Relaxed point defects in Ru3SeS5 (P21)

Each is one defect in a periodic cell, named by the atoms that it adds and removes. Nearby atoms may have rearranged, and its site needn't be the most stable one. Unless it was free, the lattice is the bulk crystal's, which may come from another functional.

One interstitial Se atom (Ru48S80Se17, charge +5, atomic moments summing to 0.9 μB), loosely relaxed in r2SCAN:
145
Lattice="0 -11.3836 0 11.3822 -5.6918 0.011 -0.0132 0 17.0759" pbc="T T T"
S 0.564 -6.266 0.544
Se 7.857 -14.882 0.738
S 6.34 -12.038 0.74
Se 2.195 -9.257 0.657
Se 7.892 -9.192 0.74
S 6.337 -6.338 0.74
S 0.646 -0.647 0.727
Se 2.174 -3.501 0.762
Ru 11.337 -14.175 1.254
Ru 5.642 -14.181 1.432
Ru 5.681 -8.485 1.422
Ru 11.342 -8.475 1.446
Ru 2.794 -11.43 1.47
Ru 8.491 -11.418 1.483
Ru 2.705 -5.807 1.547
Ru 8.48 -5.716 1.475
Se 10.719 -16.401 2.072
S 9.168 -13.576 2.095
Se 5.038 -10.739 2.099
Se 10.667 -10.672 2.1
S 3.603 -7.945 2.074
S 9.167 -7.859 2.123
Se 5.014 -5.04 2.111
S 3.492 -2.186 2.132
Se 1.151 -7.339 2.819
S 6.318 -13.592 3.647
S 0.649 -2.211 3.632
S 2.19 -10.772 3.687
S 7.887 -10.768 3.675
S 6.332 -7.895 3.653
S 7.869 -5.085 3.665
S 2.248 -4.955 3.766
Ru 8.522 -14.266 4.305
Ru 5.705 -11.398 4.343
Ru 8.527 -8.554 4.304
Ru 2.86 -2.826 4.316
Ru 0 -0.04 4.34
Ru 2.83 -8.544 4.376
Ru 0.018 -5.693 4.406
Ru 5.696 -5.712 4.351
S 5.082 -9.194 4.947
S 10.721 -9.147 4.95
S 9.145 -6.369 4.949
S 5.069 -3.473 4.95
S 10.531 -15.103 4.96
S 3.5 -12.013 4.956
S 9.149 -12.024 4.961
S 0.623 -7.946 5.025
S 3.529 -6.313 5.001
S 7.874 -14.876 6.507
S 6.335 -12.029 6.519
S 7.896 -9.181 6.5
S 6.341 -6.337 6.521
S 2.227 -3.453 6.526
S 0.66 -0.65 6.508
S 2.326 -9.246 6.619
S 0.657 -6.149 6.695
Ru 5.701 -14.231 7.127
Ru 2.871 -11.403 7.144
Ru 8.538 -11.38 7.139
Ru 0.013 -8.532 7.143
Ru 5.697 -8.537 7.128
Ru 11.374 -8.522 7.134
Ru 8.535 -5.7 7.129
Ru 2.865 -5.668 7.168
S 10.733 -16.463 7.779
S 9.158 -13.588 7.766
S 5.075 -10.762 7.769
S 10.686 -10.674 7.842
S 3.535 -7.883 7.802
S 9.165 -7.9 7.76
S 5.08 -5.054 7.767
S 3.501 -2.222 7.773
S 6.326 -13.6 9.32
S 2.219 -10.764 9.335
S 7.89 -10.752 9.328
S 6.335 -7.906 9.319
S 7.898 -5.062 9.322
S 0.641 -2.208 9.315
S 0.652 -7.891 9.358
S 2.22 -5.041 9.35
Ru 8.537 -14.237 9.93
Ru -0.003 -11.378 9.926
Ru 5.686 -11.388 9.94
Ru 2.847 -8.539 9.938
Ru 8.532 -8.542 9.935
Ru 5.689 -5.693 9.94
Ru 2.847 -2.848 9.942
Ru 11.369 -11.371 9.955
S 10.719 -14.886 10.55
S 3.487 -12.028 10.574
S 9.162 -12.024 10.571
S 5.047 -9.188 10.551
S 10.729 -9.167 10.561
S 3.489 -6.329 10.576
S 9.168 -6.334 10.565
S 5.045 -3.493 10.552
S 7.884 -14.874 12.113
S 6.314 -12.023 12.125
S 2.201 -9.19 12.115
S 7.888 -9.182 12.116
S 0.634 -6.328 12.116
S 6.32 -6.331 12.126
S 2.2 -3.488 12.12
S 0.632 -0.639 12.116
Ru 11.367 -14.243 12.696
Ru 8.526 -11.393 12.745
Ru 5.673 -8.551 12.707
Ru 11.362 -8.548 12.709
Ru 8.53 -5.7 12.748
Ru 5.668 -2.861 12.713
Ru 2.844 -11.395 12.754
Ru 2.846 -5.701 12.756
S 10.743 -16.438 13.373
S 9.173 -13.605 13.353
S 5.053 -10.743 13.391
S 10.725 -10.733 13.35
S 3.498 -7.912 13.352
S 9.178 -7.909 13.363
S 5.054 -5.049 13.391
S 3.49 -2.223 13.372
Se 6.343 -13.564 14.93
S 2.2 -10.732 14.904
S 7.878 -10.71 14.911
Se 0.671 -7.869 14.887
Se 6.355 -7.868 14.929
S 2.196 -5.015 14.905
S 7.876 -5.029 14.912
Se 0.67 -2.182 14.922
Ru 8.568 -14.267 15.55
Ru 0.025 -11.329 15.586
Ru 5.718 -11.33 15.615
Ru 2.893 -8.583 15.555
Ru 8.576 -8.568 15.564
Ru 0.019 -5.607 15.552
Ru 5.709 -5.637 15.627
Ru 2.886 -2.893 15.579
S 10.686 -14.907 16.188
Se 3.501 -12.046 16.281
Se 9.164 -12.027 16.255
S 5.053 -9.188 16.278
S 10.716 -9.16 16.272
Se 3.484 -6.356 16.278
Se 9.178 -6.34 16.278
S 5.033 -3.493 16.296

One interstitial S atom (Ru48S81Se16, charge +2), loosely relaxed in r2SCAN:
145
Lattice="0 -11.3836 0 11.3822 -5.6918 0.011 -0.0132 0 17.0759" pbc="T T T"
S 0.647 -6.259 0.607
Se 7.854 -14.868 0.744
S 6.338 -12.006 0.749
Se 2.194 -9.192 0.698
S 6.341 -6.315 0.748
S 0.643 -0.617 0.739
Se 7.881 -9.17 0.757
Se 2.184 -3.466 0.751
Ru 11.309 -14.157 1.293
Ru 5.647 -14.149 1.434
Ru 5.661 -8.462 1.432
Ru 11.347 -8.452 1.448
Ru 2.793 -11.392 1.48
Ru 8.493 -11.4 1.488
Ru 2.816 -5.685 1.455
Ru 8.486 -5.704 1.482
Se 10.713 -16.382 2.103
S 9.15 -13.559 2.108
Se 5.026 -10.703 2.111
Se 10.699 -10.672 2.091
S 3.542 -7.846 2.09
S 9.174 -7.849 2.131
Se 5.026 -5.003 2.111
S 3.489 -2.155 2.13
S 0.906 -7.478 2.914
S 0.65 -2.196 3.639
S 6.317 -13.58 3.651
S 2.194 -10.759 3.69
S 7.884 -10.756 3.681
S 6.329 -7.881 3.653
S 7.871 -5.069 3.672
S 2.227 -5.002 3.686
Ru 8.511 -14.246 4.305
Ru 5.701 -11.394 4.347
Ru 8.527 -8.547 4.309
Ru 5.7 -5.701 4.347
Ru 2.85 -2.839 4.31
Ru 0.005 -0.029 4.344
Ru 2.881 -8.56 4.354
Ru -0.002 -5.682 4.378
S 0.678 -7.925 4.822
S 5.072 -9.189 4.95
S 5.055 -3.477 4.948
S 3.491 -12.025 4.958
S 9.149 -12.025 4.963
S 10.722 -9.153 4.952
S 9.154 -6.357 4.954
S 3.507 -6.315 4.975
S 10.549 -15.059 5.064
S 7.868 -14.876 6.51
S 6.33 -12.031 6.521
S 7.889 -9.183 6.501
S 6.33 -6.336 6.519
S 2.207 -3.472 6.508
S 0.649 -0.646 6.52
S 2.275 -9.236 6.609
S 0.601 -6.219 6.688
Ru 8.526 -11.386 7.142
Ru 5.692 -8.537 7.128
Ru 11.373 -8.521 7.139
Ru 8.526 -5.702 7.135
Ru 5.688 -2.849 7.128
Ru 2.862 -11.401 7.15
Ru 2.836 -5.683 7.157
Ru 11.34 -14.255 7.258
S 10.731 -16.46 7.801
S 9.158 -13.596 7.791
S 5.062 -10.76 7.768
S 10.701 -10.686 7.827
S 3.506 -7.894 7.79
S 9.164 -7.899 7.762
S 5.055 -5.059 7.76
S 3.485 -2.225 7.764
S 6.32 -13.597 9.32
S 2.212 -10.759 9.339
S 7.889 -10.747 9.328
S 6.327 -7.904 9.316
S 7.89 -5.057 9.324
S 2.205 -5.048 9.341
S 0.635 -2.205 9.316
S 0.637 -7.895 9.36
Ru 8.522 -14.232 9.945
Ru 5.685 -11.382 9.946
Ru 8.527 -8.538 9.94
Ru 5.681 -5.691 9.94
Ru 2.84 -2.85 9.94
Ru -0.008 -0.002 9.945
Ru 11.366 -11.367 9.981
Ru 2.843 -8.537 9.953
S 10.721 -14.877 10.572
S 3.482 -12.024 10.577
S 9.161 -12.02 10.583
S 5.042 -9.181 10.555
S 10.723 -9.168 10.567
S 3.481 -6.329 10.579
S 9.166 -6.331 10.575
S 5.037 -3.49 10.555
S 7.882 -14.869 12.124
S 6.317 -12.014 12.13
S 2.198 -9.178 12.122
S 7.886 -9.175 12.123
S 0.632 -6.321 12.126
S 6.32 -6.322 12.124
S 2.196 -3.48 12.12
S 0.633 -0.631 12.125
Ru 11.363 -14.235 12.717
Ru 5.673 -8.54 12.713
Ru 11.361 -8.539 12.719
Ru 5.667 -2.851 12.717
Ru 2.844 -11.383 12.76
Ru 8.528 -11.382 12.756
Ru 2.844 -5.687 12.757
Ru 8.53 -5.693 12.758
S 10.742 -16.427 13.393
S 9.177 -13.595 13.369
S 5.052 -10.729 13.398
S 10.733 -10.724 13.381
S 3.495 -7.898 13.365
S 9.181 -7.9 13.375
S 5.053 -5.037 13.395
S 3.492 -2.209 13.373
Se 6.345 -13.543 14.94
S 2.2 -10.704 14.917
S 7.881 -10.698 14.927
Se 0.672 -7.852 14.909
Se 6.36 -7.852 14.937
S 2.199 -4.999 14.913
S 7.883 -5.01 14.922
Se 0.67 -2.163 14.931
Ru 8.567 -14.248 15.556
Ru 0.026 -11.313 15.594
Ru 5.714 -11.307 15.621
Ru 2.897 -8.557 15.56
Ru 8.58 -8.554 15.574
Ru 0.023 -5.601 15.581
Ru 5.719 -5.616 15.617
Ru 2.887 -2.861 15.571
S 10.696 -14.882 16.214
Se 3.496 -12.018 16.291
Se 9.179 -12.015 16.276
S 5.043 -9.163 16.293
S 10.724 -9.153 16.289
Se 3.503 -6.323 16.276
Se 9.187 -6.326 16.287
S 5.031 -3.471 16.298

One interstitial S atom (Ru48S81Se16, charge +4), loosely relaxed in r2SCAN:
145
Lattice="0 -11.3836 0 11.3822 -5.6918 0.011 -0.0132 0 17.0759" pbc="T T T"
S 0.576 -6.261 0.598
Se 2.203 -9.233 0.706
Se 7.862 -14.88 0.764
S 6.336 -12.037 0.767
Se 7.885 -9.189 0.768
S 6.332 -6.338 0.77
Se 2.169 -3.503 0.786
S 0.642 -0.634 0.754
Ru 11.357 -14.131 1.328
Ru 5.642 -14.181 1.459
Ru 2.792 -11.426 1.495
Ru 8.487 -11.413 1.511
Ru 5.674 -8.485 1.452
Ru 11.338 -8.468 1.471
Ru 8.477 -5.712 1.503
Ru 2.703 -5.8 1.566
Se 10.723 -16.392 2.113
S 9.165 -13.566 2.13
Se 5.033 -10.737 2.126
Se 10.672 -10.67 2.118
S 3.582 -7.93 2.12
S 9.166 -7.857 2.147
Se 5.007 -5.04 2.138
S 3.488 -2.189 2.152
S 1.075 -7.375 2.854
S 6.314 -13.598 3.672
S 2.193 -10.779 3.707
S 7.883 -10.77 3.702
S 6.329 -7.899 3.679
S 7.868 -5.087 3.691
S 0.646 -2.212 3.658
S 2.227 -4.984 3.763
Ru 8.518 -14.268 4.332
Ru 8.526 -8.558 4.328
Ru 2.856 -2.842 4.334
Ru 5.701 -11.408 4.367
Ru 2.858 -8.567 4.381
Ru 0.014 -5.691 4.402
Ru 5.694 -5.715 4.374
Ru -0.001 -0.039 4.371
S 10.539 -15.092 5.001
S 3.495 -12.03 4.976
S 9.151 -12.03 4.981
S 5.074 -9.202 4.971
S 10.721 -9.16 4.974
S 0.659 -7.936 4.977
S 9.147 -6.373 4.973
S 3.52 -6.326 5.011
S 5.062 -3.484 4.975
S 7.871 -14.884 6.531
S 6.33 -12.037 6.542
S 7.893 -9.187 6.523
S 6.337 -6.345 6.545
S 2.221 -3.468 6.541
S 0.657 -0.658 6.536
S 2.315 -9.252 6.619
S 0.641 -6.169 6.7
Ru 2.868 -11.41 7.165
Ru 8.532 -11.389 7.16
Ru 0.007 -8.536 7.151
Ru 5.696 -8.545 7.152
Ru 2.856 -5.681 7.184
Ru 8.532 -5.707 7.155
Ru 5.696 -2.856 7.153
Ru -0.005 -2.839 7.15
S 10.735 -16.464 7.803
S 9.159 -13.595 7.787
S 5.07 -10.77 7.794
S 3.525 -7.896 7.816
S 9.166 -7.907 7.783
S 5.071 -5.065 7.79
S 3.494 -2.23 7.792
S 10.688 -10.686 7.856
S 6.321 -13.604 9.345
S 6.331 -7.912 9.341
S 7.895 -5.067 9.346
S 0.637 -2.214 9.34
S 2.215 -10.769 9.355
S 7.889 -10.757 9.35
S 0.646 -7.9 9.37
S 2.216 -5.05 9.368
Ru 8.532 -14.241 9.955
Ru -0.006 -11.382 9.954
Ru 5.686 -11.391 9.969
Ru 11.368 -11.379 9.978
Ru 2.843 -8.547 9.957
Ru 8.529 -8.548 9.959
Ru 5.685 -5.699 9.966
Ru 2.844 -2.855 9.964
S 10.717 -14.889 10.574
S 3.485 -12.034 10.598
S 9.161 -12.029 10.598
S 5.043 -9.191 10.578
S 10.726 -9.176 10.587
S 3.483 -6.336 10.601
S 9.165 -6.338 10.592
S 5.04 -3.499 10.579
S 7.881 -14.882 12.137
S 2.196 -9.193 12.138
S 7.884 -9.188 12.141
S 0.629 -6.336 12.142
S 2.196 -3.494 12.145
S 0.63 -0.645 12.143
S 6.313 -12.031 12.153
S 6.316 -6.339 12.151
Ru 11.362 -14.252 12.726
Ru 5.669 -8.558 12.736
Ru 11.359 -8.553 12.736
Ru 5.664 -2.869 12.742
Ru 2.843 -11.397 12.776
Ru 8.526 -11.396 12.773
Ru 2.839 -5.707 12.783
Ru 8.525 -5.707 12.775
S 10.738 -16.444 13.405
S 9.171 -13.612 13.381
S 5.05 -10.749 13.419
S 10.725 -10.739 13.385
S 3.493 -7.917 13.38
S 9.176 -7.914 13.391
S 5.048 -5.056 13.42
S 3.487 -2.226 13.398
S 2.197 -10.732 14.932
S 7.878 -10.712 14.941
Se 0.666 -7.875 14.924
S 2.19 -5.021 14.938
S 7.874 -5.029 14.941
Se 6.341 -13.565 14.96
Se 6.353 -7.87 14.958
Se 0.668 -2.182 14.951
Ru 8.561 -14.266 15.575
Ru 0.022 -11.33 15.612
Ru 5.717 -11.329 15.643
Ru 2.892 -8.586 15.582
Ru 8.574 -8.568 15.592
Ru 0.016 -5.617 15.589
Ru 2.883 -2.897 15.602
Ru 5.708 -5.639 15.654
S 10.691 -14.9 16.239
Se 3.497 -12.046 16.306
Se 9.164 -12.031 16.287
S 5.047 -9.188 16.307
S 10.715 -9.165 16.299
Se 3.48 -6.361 16.31
Se 9.179 -6.34 16.303
S 5.028 -3.496 16.323

One interstitial S atom (Ru48S81Se16, charge -2), loosely relaxed in r2SCAN:
145
Lattice="0 -11.3836 0 11.3822 -5.6918 0.011 -0.0132 0 17.0759" pbc="T T T"
Se 7.777 -14.948 0.672
S 6.331 -12.03 0.745
S 0.638 -6.352 0.733
S 6.329 -6.351 0.744
S 0.668 -0.67 0.719
Se 2.138 -9.19 0.781
Se 7.881 -9.208 0.761
Se 2.177 -3.501 0.758
Ru 11.189 -14.315 1.305
Ru 5.616 -14.173 1.425
Ru 5.664 -8.485 1.427
Ru 11.353 -8.488 1.434
Ru 2.799 -11.401 1.492
Ru 8.481 -11.44 1.481
Ru 8.47 -5.759 1.47
Ru 2.815 -5.698 1.495
S 8.997 -13.634 2.009
Se 10.68 -16.496 2.081
Se 5.029 -10.708 2.132
Se 10.723 -10.711 2.146
S 3.574 -7.856 2.136
S 9.191 -7.878 2.138
Se 5.012 -5.011 2.136
S 3.493 -2.146 2.146
S 11.041 -13.772 3.438
S 0.665 -2.166 3.643
S 6.309 -13.581 3.652
S 7.912 -10.76 3.694
S 2.221 -10.707 3.705
S 6.37 -7.885 3.661
S 1.363 -7.312 3.747
S 7.869 -5.07 3.664
S 2.238 -4.885 3.7
Ru 8.425 -14.295 4.315
Ru 8.56 -8.523 4.316
Ru 2.874 -2.802 4.32
Ru 0.025 -0.031 4.348
Ru 5.74 -11.395 4.359
Ru 3.049 -8.543 4.406
Ru 5.737 -5.701 4.37
Ru 0.092 -5.505 4.452
S 3.517 -11.996 4.972
S 9.173 -11.998 5.014
S 5.166 -9.219 4.987
S 10.73 -9.12 4.989
S 9.195 -6.363 4.96
S 5.054 -3.474 4.964
S 10.63 -15.035 5.053
S 3.63 -6.309 5.054
S 7.871 -14.877 6.495
S 6.357 -12.027 6.528
S 2.257 -9.157 6.513
S 7.923 -9.168 6.515
S 6.383 -6.341 6.529
S 2.225 -3.46 6.516
S 0.674 -0.638 6.513
S 0.681 -6.264 6.56
Ru 5.708 -14.221 7.141
Ru 2.866 -11.363 7.144
Ru 0.031 -8.507 7.111
Ru 8.555 -5.686 7.139
Ru 0.02 -2.812 7.144
Ru 8.541 -11.369 7.156
Ru 5.744 -8.534 7.152
Ru 2.887 -5.675 7.17
S 10.763 -16.419 7.778
S 9.197 -13.572 7.765
S 5.071 -10.732 7.78
S 10.752 -10.714 7.805
S 3.53 -7.883 7.799
S 9.209 -7.878 7.784
S 5.077 -5.038 7.787
S 3.508 -2.186 7.777
S 6.349 -13.581 9.315
S 2.216 -10.733 9.317
S 7.9 -10.735 9.332
S 0.665 -7.882 9.302
S 6.357 -7.886 9.326
S 2.212 -5.036 9.333
S 7.905 -5.045 9.314
S 0.666 -2.194 9.319
Ru 8.543 -14.231 9.933
Ru 0.013 -11.374 9.939
Ru 5.699 -11.378 9.954
Ru 2.861 -8.535 9.951
Ru 8.546 -8.535 9.952
Ru 0.006 -5.681 9.953
Ru 5.703 -5.686 9.955
Ru 2.855 -2.842 9.951
S 10.732 -14.878 10.551
S 3.501 -12.026 10.586
S 9.189 -12.027 10.589
S 5.043 -9.188 10.576
S 10.734 -9.185 10.577
S 3.504 -6.334 10.597
S 9.195 -6.335 10.582
S 5.042 -3.496 10.567
S 7.881 -14.883 12.102
S 6.338 -12.029 12.123
S 2.195 -9.189 12.113
S 7.884 -9.191 12.119
S 0.651 -6.336 12.115
S 6.339 -6.34 12.125
S 2.195 -3.499 12.117
S 0.651 -0.649 12.113
Ru 11.368 -8.552 12.727
Ru -0.007 -8.544 12.69
Ru 5.678 -8.549 12.73
Ru 5.674 -2.854 12.719
Ru 2.854 -11.384 12.759
Ru 8.54 -11.391 12.761
Ru 2.852 -5.698 12.77
Ru 8.54 -5.7 12.752
S 10.743 -16.425 13.395
S 9.195 -13.592 13.368
S 5.046 -10.724 13.418
S 10.738 -10.73 13.417
S 3.508 -7.9 13.402
S 9.195 -7.902 13.392
S 5.045 -5.033 13.417
S 3.503 -2.205 13.391
Se 6.351 -13.545 14.932
S 2.192 -10.706 14.921
S 7.878 -10.708 14.925
Se 0.677 -7.859 14.908
Se 6.366 -7.859 14.946
S 2.189 -5.015 14.932
S 7.873 -5.025 14.902
Se 0.676 -2.179 14.932
Ru 8.562 -14.271 15.529
Ru 0.027 -11.332 15.587
Ru 5.713 -11.316 15.626
Ru 2.883 -8.567 15.589
Ru 8.582 -8.575 15.581
Ru 0.02 -5.629 15.615
Ru 5.713 -5.627 15.625
Ru 2.886 -2.876 15.579
S 10.697 -14.9 16.204
Se 3.501 -12.034 16.311
Se 9.186 -12.049 16.289
S 5.021 -9.184 16.32
S 10.717 -9.192 16.318
Se 9.195 -6.359 16.292
Se 3.5 -6.346 16.321
S 5.005 -3.493 16.308

One interstitial S atom (Ru48S81Se16, charge +3, atomic moments summing to 0.9 μB), loosely relaxed in r2SCAN:
145
Lattice="0 -11.3836 0 11.3822 -5.6918 0.011 -0.0132 0 17.0759" pbc="T T T"
S 0.639 -6.262 0.614
Se 7.857 -14.871 0.743
S 6.336 -12.012 0.748
Se 2.197 -9.197 0.7
S 6.336 -6.319 0.748
S 0.645 -0.624 0.737
Se 7.878 -9.175 0.753
Se 2.18 -3.47 0.752
Ru 11.316 -14.164 1.321
Ru 5.649 -14.155 1.436
Ru 5.661 -8.466 1.433
Ru 11.342 -8.457 1.448
Ru 2.791 -11.398 1.478
Ru 8.49 -11.403 1.488
Ru 2.805 -5.693 1.462
Ru 8.481 -5.709 1.481
Se 10.709 -16.397 2.096
S 9.15 -13.56 2.11
Se 5.026 -10.709 2.109
Se 10.696 -10.679 2.092
S 3.546 -7.851 2.087
S 9.167 -7.856 2.129
Se 5.023 -5.008 2.112
S 3.488 -2.16 2.128
S 0.944 -7.482 2.922
S 0.648 -2.206 3.636
S 6.311 -13.579 3.652
S 2.19 -10.761 3.688
S 7.882 -10.758 3.68
S 6.322 -7.883 3.654
S 7.866 -5.075 3.67
S 2.225 -5 3.691
Ru 8.509 -14.251 4.307
Ru 5.698 -11.391 4.347
Ru 8.522 -8.55 4.311
Ru 5.7 -5.701 4.348
Ru 2.849 -2.837 4.31
Ru 0.001 -0.034 4.344
Ru 2.846 -8.548 4.359
Ru 0.003 -5.697 4.384
S 10.721 -9.159 4.949
S 0.65 -7.94 4.902
S 5.055 -3.475 4.949
S 10.525 -15.091 5.025
S 3.49 -12.022 4.955
S 9.147 -12.023 4.964
S 5.066 -9.185 4.951
S 9.148 -6.365 4.953
S 3.503 -6.307 4.973
S 7.867 -14.874 6.51
S 6.329 -12.027 6.522
S 7.888 -9.18 6.502
S 6.33 -6.334 6.521
S 2.212 -3.464 6.51
S 0.655 -0.648 6.513
S 2.296 -9.238 6.609
S 0.627 -6.181 6.688
Ru 5.693 -14.229 7.13
Ru 2.864 -11.399 7.148
Ru 8.529 -11.38 7.145
Ru 5.692 -8.533 7.132
Ru 11.37 -8.517 7.137
Ru 8.527 -5.698 7.133
Ru 11.371 -14.228 7.204
Ru 2.846 -5.672 7.159
S 10.732 -16.456 7.789
S 9.158 -13.587 7.778
S 5.066 -10.758 7.772
S 10.695 -10.677 7.832
S 3.516 -7.886 7.792
S 9.161 -7.896 7.763
S 5.064 -5.055 7.765
S 3.489 -2.222 7.765
S 6.322 -13.594 9.322
S 2.212 -10.758 9.337
S 7.888 -10.745 9.332
S 6.33 -7.9 9.319
S 7.894 -5.055 9.323
S 2.211 -5.041 9.343
S 0.639 -2.204 9.315
S 0.646 -7.889 9.359
Ru 11.373 -17.073 9.946
Ru 8.53 -14.23 9.942
Ru 5.685 -11.38 9.948
Ru 2.845 -8.535 9.946
Ru 8.529 -8.537 9.941
Ru 5.686 -5.687 9.943
Ru 2.844 -2.846 9.941
Ru 11.365 -11.367 9.968
S 10.719 -14.88 10.562
S 3.483 -12.021 10.578
S 9.161 -12.018 10.582
S 5.045 -9.179 10.559
S 10.726 -9.164 10.567
S 3.484 -6.323 10.579
S 9.164 -6.328 10.574
S 5.041 -3.487 10.558
S 7.883 -14.868 12.122
S 6.317 -12.014 12.132
S 2.197 -9.179 12.122
S 7.886 -9.173 12.123
S 0.633 -6.319 12.126
S 6.32 -6.322 12.128
S 2.197 -3.477 12.121
S 0.632 -0.628 12.122
Ru 11.362 -14.234 12.708
Ru 5.672 -8.541 12.717
Ru 11.359 -8.536 12.716
Ru 5.669 -2.85 12.719
Ru 2.843 -11.384 12.759
Ru 8.529 -11.38 12.756
Ru 2.844 -5.686 12.756
Ru 8.531 -5.692 12.757
S 10.743 -16.426 13.39
S 9.176 -13.593 13.365
S 5.051 -10.73 13.399
S 10.733 -10.723 13.378
S 3.495 -7.897 13.362
S 9.179 -7.899 13.375
S 5.053 -5.037 13.398
S 3.493 -2.21 13.375
Se 6.346 -13.545 14.942
S 2.2 -10.707 14.917
S 7.883 -10.698 14.927
Se 0.671 -7.852 14.907
Se 6.358 -7.851 14.939
S 2.197 -5.001 14.916
S 7.883 -5.012 14.921
Se 0.667 -2.165 14.929
Ru 8.57 -14.251 15.555
Ru 0.026 -11.314 15.595
Ru 5.717 -11.308 15.622
Ru 2.892 -8.559 15.559
Ru 8.578 -8.555 15.574
Ru 0.02 -5.604 15.582
Ru 5.718 -5.615 15.621
Ru 2.884 -2.864 15.574
S 10.7 -14.88 16.218
Se 3.498 -12.021 16.289
Se 9.177 -12.018 16.276
S 5.042 -9.165 16.291
S 10.721 -9.154 16.288
Se 3.5 -6.327 16.277
Se 9.185 -6.327 16.286
S 5.029 -3.472 16.299

One interstitial S atom (Ru48S81Se16, charge +5, atomic moments summing to 0.9 μB), loosely relaxed in r2SCAN:
145
Lattice="0 -11.3836 0 11.3822 -5.6918 0.011 -0.0132 0 17.0759" pbc="T T T"
S 0.569 -6.264 0.587
Se 2.2 -9.245 0.7
Se 7.858 -14.882 0.766
S 6.337 -12.042 0.766
Se 7.887 -9.193 0.766
S 6.333 -6.341 0.767
Se 2.171 -3.508 0.79
S 0.643 -0.642 0.754
Ru 11.359 -14.14 1.326
Ru 5.637 -14.185 1.46
Ru 2.79 -11.43 1.494
Ru 8.487 -11.419 1.51
Ru 5.676 -8.488 1.452
Ru 11.34 -8.474 1.473
Ru 8.477 -5.714 1.504
Ru 2.684 -5.827 1.593
Se 10.719 -16.398 2.107
S 9.164 -13.571 2.131
Se 5.034 -10.743 2.125
Se 10.666 -10.672 2.118
S 3.589 -7.946 2.109
S 9.164 -7.861 2.147
Se 5.008 -5.045 2.138
S 3.487 -2.19 2.155
S 1.104 -7.353 2.834
S 6.312 -13.596 3.674
S 2.186 -10.777 3.708
S 7.883 -10.772 3.701
S 6.328 -7.898 3.68
S 7.866 -5.088 3.693
S 0.645 -2.216 3.659
S 2.241 -4.976 3.782
Ru 8.519 -14.269 4.334
Ru 8.525 -8.561 4.328
Ru 2.855 -2.836 4.337
Ru 5.701 -11.403 4.369
Ru 2.824 -8.54 4.374
Ru 0.03 -5.717 4.397
Ru 5.692 -5.715 4.377
Ru 11.378 -5.731 4.38
S 10.533 -15.097 4.991
S 3.495 -12.02 4.977
S 9.147 -12.031 4.98
S 5.074 -9.196 4.971
S 10.722 -9.161 4.972
S 0.641 -7.937 4.978
S 9.142 -6.374 4.975
S 3.523 -6.318 5.017
S 5.064 -3.478 4.977
S 7.872 -14.88 6.535
S 6.331 -12.034 6.544
S 7.893 -9.185 6.524
S 6.338 -6.343 6.548
S 2.222 -3.462 6.548
S 0.656 -0.655 6.535
S 2.315 -9.248 6.628
S 0.654 -6.169 6.708
Ru 0.019 -8.531 7.144
Ru 2.867 -11.408 7.164
Ru 8.537 -11.386 7.161
Ru 5.693 -8.543 7.153
Ru 11.373 -8.532 7.159
Ru 2.86 -5.677 7.187
Ru 8.533 -5.705 7.155
Ru 5.697 -2.853 7.154
S 10.733 -16.464 7.802
S 9.161 -13.593 7.786
S 5.07 -10.767 7.793
S 3.528 -7.891 7.819
S 9.162 -7.906 7.784
S 5.074 -5.06 7.792
S 3.496 -2.227 7.795
S 10.687 -10.684 7.857
S 6.324 -13.604 9.346
S 6.331 -7.911 9.344
S 7.895 -5.068 9.348
S 0.639 -2.213 9.34
S 2.215 -10.769 9.356
S 7.888 -10.757 9.351
S 0.647 -7.899 9.373
S 2.216 -5.047 9.37
Ru 8.536 -14.242 9.955
Ru -0.006 -11.382 9.953
Ru 5.684 -11.392 9.967
Ru 11.367 -11.378 9.974
Ru 2.842 -8.545 9.957
Ru 8.53 -8.548 9.96
Ru 5.684 -5.698 9.964
Ru 2.845 -2.853 9.965
S 10.717 -14.89 10.573
S 3.484 -12.032 10.598
S 9.16 -12.03 10.594
S 5.043 -9.192 10.577
S 10.726 -9.173 10.586
S 3.483 -6.334 10.599
S 9.165 -6.338 10.591
S 5.042 -3.498 10.578
S 7.882 -14.879 12.139
S 2.197 -9.194 12.138
S 7.883 -9.186 12.141
S 0.63 -6.334 12.141
S 2.197 -3.492 12.145
S 0.629 -0.643 12.144
S 6.313 -12.029 12.151
S 6.316 -6.336 12.151
Ru 11.362 -14.248 12.725
Ru 5.668 -8.556 12.736
Ru 11.359 -8.553 12.737
Ru 5.666 -2.866 12.741
Ru 2.841 -11.398 12.779
Ru 8.525 -11.394 12.771
Ru 2.84 -5.706 12.783
Ru 8.524 -5.705 12.776
S 10.738 -16.441 13.402
S 9.17 -13.608 13.381
S 5.051 -10.748 13.417
S 10.724 -10.739 13.379
S 3.492 -7.917 13.378
S 9.174 -7.914 13.389
S 5.049 -5.055 13.417
S 3.487 -2.227 13.398
S 2.198 -10.734 14.932
S 7.877 -10.713 14.937
Se 0.668 -7.873 14.92
S 2.193 -5.021 14.935
S 7.874 -5.031 14.941
Se 0.667 -2.184 14.949
Se 6.342 -13.567 14.957
Se 6.352 -7.871 14.956
Ru 8.567 -14.268 15.582
Ru 0.025 -11.33 15.618
Ru 5.718 -11.333 15.641
Ru 2.892 -8.586 15.585
Ru 8.573 -8.57 15.59
Ru 0.018 -5.613 15.587
Ru 2.883 -2.898 15.605
Ru 5.706 -5.642 15.655
S 10.691 -14.903 16.234
Se 3.5 -12.049 16.306
Se 9.162 -12.029 16.285
S 5.051 -9.19 16.307
S 10.713 -9.161 16.299
Se 3.48 -6.361 16.309
Se 9.177 -6.341 16.305
S 5.032 -3.497 16.323
